Relaxed surfaces of TaCo2B2 (C2/m)

Miller indices refer to the conventional cell with roughly a = 8.3 Å, b = 3.1 Å, c = 8.3 Å, beta = 113.2°. A slab's termination, or an adsorbate's site, needn't be the most stable one. Unless it was free, the lattice is the bulk crystal's, which may come from another functional.

A (31-1) slab with H added as an adsorbate (20 B, 20 Co, 1 H and 10 Ta atoms, net moment 16.2 μB), relaxed in r2SCAN with the first 26 atoms held:
51
Lattice="6.2851 0 0 -1.7571 7.4341 0 0 0 24.1259" pbc="T T F"
B 3.758 2.658 6.239
Ta -0.257 2.508 6.514
B -0.172 6.567 6.466
B 4.24 1.014 6.566
B 0.43 4.933 6.744
Co 1.904 6.362 6.69
Co 2.049 3.674 6.759
Co 6.051 0.036 6.855
Ta 4.391 4.923 6.853
Co 2.216 1.049 6.984
B 1.488 2.519 8.295
Co -0.134 6.428 8.548
Ta 3.835 2.639 8.571
Co -0.079 3.811 8.635
B 4.03 6.607 8.571
Co 3.99 0.135 8.69
Ta 2.173 5.022 8.909
B 2.144 1.044 9.036
Co 0.008 1.214 9.038
B 4.56 5.062 9.198
B 5.469 2.693 10.352
Ta 1.519 2.735 10.623
Co 3.749 6.576 10.578
B 1.639 6.701 10.554
Co 1.572 0.214 10.813
Co 3.836 3.931 10.813
Co 3.952 1.29 11.028
Ta -0.142 5.115 10.987
B -0.218 1.156 11.171
B 2.179 5.126 11.285
B 3.078 2.914 12.46
Co 1.34 6.66 12.581
B -0.811 6.84 12.561
Ta 5.459 2.868 12.727
Co 5.367 0.311 12.962
B 3.581 1.309 13.02
Co 1.406 4.079 13.018
Co 1.478 1.461 13.051
Ta 3.801 5.253 13.066
B -0.146 5.369 13.331
Co -0.866 6.871 14.605
Co 3.346 0.423 14.745
B 0.906 2.911 14.781
Ta 3.24 2.976 14.763
Co -0.701 4.246 14.925
Co 5.714 1.513 14.951
B 1.533 1.325 15.146
B 3.398 6.876 15.063
Ta 1.59 5.405 15.151
B 3.832 5.231 15.394
H 0.085 4.773 16.236

A (31-1) slab with H added as an adsorbate (20 B, 20 Co, 1 H and 10 Ta atoms, net moment 15.4 μB), relaxed in r2SCAN with the first 26 atoms held:
51
Lattice="6.2851 0 0 -1.7571 7.4341 0 0 0 24.1259" pbc="T T F"
B 3.758 2.658 6.239
Ta -0.257 2.508 6.514
B -0.172 6.567 6.466
B 4.24 1.014 6.566
B 0.43 4.933 6.744
Co 1.904 6.362 6.69
Co 2.049 3.674 6.759
Co 6.051 0.036 6.855
Ta 4.391 4.923 6.853
Co 2.216 1.049 6.984
B 1.488 2.519 8.295
Co -0.134 6.428 8.548
Ta 3.835 2.639 8.571
Co -0.079 3.811 8.635
B 4.03 6.607 8.571
Co 3.99 0.135 8.69
Ta 2.173 5.022 8.909
B 2.144 1.044 9.036
Co 0.008 1.214 9.038
B 4.56 5.062 9.198
B 5.469 2.693 10.352
Ta 1.519 2.735 10.623
Co 3.749 6.576 10.578
B 1.639 6.701 10.554
Co 1.572 0.214 10.813
Co 3.836 3.931 10.813
Co 3.946 1.287 11.033
Ta -0.14 5.118 10.986
B -0.22 1.153 11.179
B 2.17 5.127 11.281
B 3.066 2.912 12.473
B -0.841 6.845 12.541
Co 1.331 6.667 12.61
Ta 5.448 2.862 12.725
Co 5.355 0.319 12.975
B 3.556 1.296 13.035
Co 1.399 4.073 13.009
Ta 3.79 5.255 13.042
Co 1.452 1.468 13.064
B -0.163 5.378 13.316
Co -0.876 6.849 14.606
Co 3.346 0.448 14.793
Ta 3.218 2.987 14.786
B 0.906 2.955 14.869
Co -0.716 4.218 14.859
Co 5.715 1.55 14.992
B 3.407 6.852 15
B 1.481 1.305 15.132
Ta 1.587 5.396 15.092
B 3.844 5.225 15.381
H 4.126 1.491 15.799

A (31-1) slab with H added as an adsorbate (20 B, 20 Co, 1 H and 10 Ta atoms, net moment 15.7 μB), relaxed in r2SCAN with the first 26 atoms held:
51
Lattice="6.2851 0 0 -1.7571 7.4341 0 0 0 24.1259" pbc="T T F"
B 3.758 2.658 6.239
Ta -0.257 2.508 6.514
B -0.172 6.567 6.466
B 4.24 1.014 6.566
B 0.43 4.933 6.744
Co 1.904 6.362 6.69
Co 2.049 3.674 6.759
Co 6.051 0.036 6.855
Ta 4.391 4.923 6.853
Co 2.216 1.049 6.984
B 1.488 2.519 8.295
Co -0.134 6.428 8.548
Ta 3.835 2.639 8.571
Co -0.079 3.811 8.635
B 4.03 6.607 8.571
Co 3.99 0.135 8.69
Ta 2.173 5.022 8.909
B 2.144 1.044 9.036
Co 0.008 1.214 9.038
B 4.56 5.062 9.198
B 5.469 2.693 10.352
Ta 1.519 2.735 10.623
Co 3.749 6.576 10.578
B 1.639 6.701 10.554
Co 1.572 0.214 10.813
Co 3.836 3.931 10.813
Co 3.958 1.287 11.022
Ta -0.146 5.116 10.989
B -0.216 1.151 11.179
B 2.174 5.121 11.283
B 3.058 2.925 12.463
B -0.85 6.841 12.54
Co 1.334 6.661 12.581
Ta 5.447 2.86 12.719
Co 5.346 0.316 12.986
B 3.542 1.309 12.997
Co 1.392 4.084 13.021
Co 1.433 1.456 13.061
Ta 3.777 5.25 13.083
B -0.164 5.387 13.315
Co -0.864 6.844 14.638
Co 3.329 0.438 14.728
Ta 3.233 2.94 14.755
Co -0.692 4.224 14.845
B 0.918 2.967 14.889
Co 5.735 1.55 14.96
B 3.378 6.928 14.995
Ta 1.566 5.398 15.129
B 1.509 1.32 15.15
B 3.905 5.296 15.4
H 3.121 4.75 16.295

A (31-1) slab with CH3 added as an adsorbate (20 B, 1 C, 20 Co, 3 H and 10 Ta atoms, net moment 16 μB), relaxed in r2SCAN with the first 26 atoms held:
54
Lattice="6.2851 0 0 -1.7571 7.4341 0 0 0 24.1259" pbc="T T F"
B 3.758 2.658 6.239
Ta -0.257 2.508 6.514
B -0.172 6.567 6.466
B 4.24 1.014 6.566
B 0.43 4.933 6.744
Co 1.904 6.362 6.69
Co 2.049 3.674 6.759
Co 6.051 0.036 6.855
Ta 4.391 4.923 6.853
Co 2.216 1.049 6.984
B 1.488 2.519 8.295
Co -0.134 6.428 8.548
Ta 3.835 2.639 8.571
Co -0.079 3.811 8.635
B 4.03 6.607 8.571
Co 3.99 0.135 8.69
Ta 2.173 5.022 8.909
B 2.144 1.044 9.036
Co 0.008 1.214 9.038
B 4.56 5.062 9.198
B 5.469 2.693 10.352
Ta 1.519 2.735 10.623
Co 3.749 6.576 10.578
B 1.639 6.701 10.554
Co 1.572 0.214 10.813
Co 3.836 3.931 10.813
Co 3.961 1.285 11.016
Ta -0.147 5.116 10.987
B -0.213 1.147 11.181
B 2.177 5.124 11.284
B 3.057 2.92 12.456
B -0.863 6.844 12.532
Co 1.325 6.673 12.58
Ta 5.444 2.851 12.718
Co 5.342 0.31 12.991
B 3.543 1.311 12.997
Co 1.391 4.086 13.007
Co 1.439 1.463 13.067
Ta 3.774 5.247 13.101
B -0.165 5.393 13.305
Co -0.854 6.85 14.633
Co 3.33 0.441 14.744
B 0.91 2.961 14.847
Ta 3.223 2.962 14.765
Co -0.687 4.223 14.827
Co 5.731 1.542 14.968
B 3.385 6.916 14.978
Ta 1.539 5.405 15.129
B 1.505 1.324 15.158
B 3.877 5.259 15.433
C 3.179 4.605 16.787
H 3.237 3.499 16.958
H 2.124 4.885 17.117
H 3.785 5.02 17.594

A (31-1) slab with CH3 added as an adsorbate (20 B, 1 C, 20 Co, 3 H and 10 Ta atoms, net moment 16.6 μB), relaxed in r2SCAN with the first 26 atoms held:
54
Lattice="6.2851 0 0 -1.7571 7.4341 0 0 0 24.1259" pbc="T T F"
B 3.758 2.658 6.239
Ta -0.257 2.508 6.514
B -0.172 6.567 6.466
B 4.24 1.014 6.566
B 0.43 4.933 6.744
Co 1.904 6.362 6.69
Co 2.049 3.674 6.759
Co 6.051 0.036 6.855
Ta 4.391 4.923 6.853
Co 2.216 1.049 6.984
B 1.488 2.519 8.295
Co -0.134 6.428 8.548
Ta 3.835 2.639 8.571
Co -0.079 3.811 8.635
B 4.03 6.607 8.571
Co 3.99 0.135 8.69
Ta 2.173 5.022 8.909
B 2.144 1.044 9.036
Co 0.008 1.214 9.038
B 4.56 5.062 9.198
B 5.469 2.693 10.352
Ta 1.519 2.735 10.623
Co 3.749 6.576 10.578
B 1.639 6.701 10.554
Co 1.572 0.214 10.813
Co 3.836 3.931 10.813
Co 3.95 1.294 11.03
Ta -0.142 5.114 10.991
B -0.218 1.16 11.174
B 2.18 5.127 11.287
B 3.079 2.913 12.455
Co 1.335 6.666 12.574
B -0.809 6.833 12.562
Ta 5.459 2.874 12.733
Co 5.367 0.307 12.948
B 3.586 1.31 13.023
Co 1.48 1.458 13.043
Co 1.406 4.083 13.019
Ta 3.8 5.25 13.073
B -0.144 5.364 13.353
Co -0.89 6.872 14.602
Co 3.333 0.41 14.739
B 0.896 2.892 14.733
Ta 3.233 2.965 14.751
Co 5.704 1.498 14.942
Co -0.71 4.239 14.977
B 1.525 1.321 15.143
B 3.379 6.876 15.067
Ta 1.579 5.389 15.198
B 3.82 5.236 15.391
C 0.22 4.802 16.871
H 1.247 4.534 17.236
H -0.39 3.996 17.281
H -0.086 5.743 17.335

A (31-1) slab (20 B, 20 Co and 10 Ta atoms, net moment 16.1 μB), relaxed in r2SCAN with the first 26 atoms held:
50
Lattice="6.2851 0 0 -1.7571 7.4341 0 0 0 24.1259" pbc="T T F"
B 3.758 2.658 6.239
Ta -0.257 2.508 6.514
B -0.172 6.567 6.466
B 4.24 1.014 6.566
B 0.43 4.933 6.744
Co 1.904 6.362 6.69
Co 2.049 3.674 6.759
Co 6.051 0.036 6.855
Ta 4.391 4.923 6.853
Co 2.216 1.049 6.984
B 1.488 2.519 8.295
Co -0.134 6.428 8.548
Ta 3.835 2.639 8.571
Co -0.079 3.811 8.635
B 4.03 6.607 8.571
Co 3.99 0.135 8.69
Ta 2.173 5.022 8.909
B 2.144 1.044 9.036
Co 0.008 1.214 9.038
B 4.56 5.062 9.198
B 5.469 2.693 10.352
Ta 1.519 2.735 10.623
Co 3.749 6.576 10.578
B 1.639 6.701 10.554
Co 1.572 0.214 10.813
Co 3.836 3.931 10.813
Co 3.957 1.287 11.026
Ta -0.144 5.116 10.99
B -0.215 1.154 11.184
B 2.173 5.125 11.282
B 3.066 2.921 12.472
Co 1.335 6.665 12.581
B -0.833 6.845 12.553
Ta 5.452 2.868 12.727
Co 5.354 0.319 12.986
B 3.556 1.304 13.009
Co 1.402 4.081 13.02
Co 1.453 1.463 13.068
Ta 3.789 5.257 13.059
B -0.159 5.379 13.32
Co -0.871 6.849 14.628
Co 3.337 0.432 14.746
Ta 3.231 2.969 14.787
B 0.91 2.965 14.897
Co -0.713 4.224 14.868
Co 5.726 1.535 14.962
Ta 1.59 5.396 15.113
B 3.388 6.882 15.056
B 1.514 1.324 15.157
B 3.86 5.236 15.39
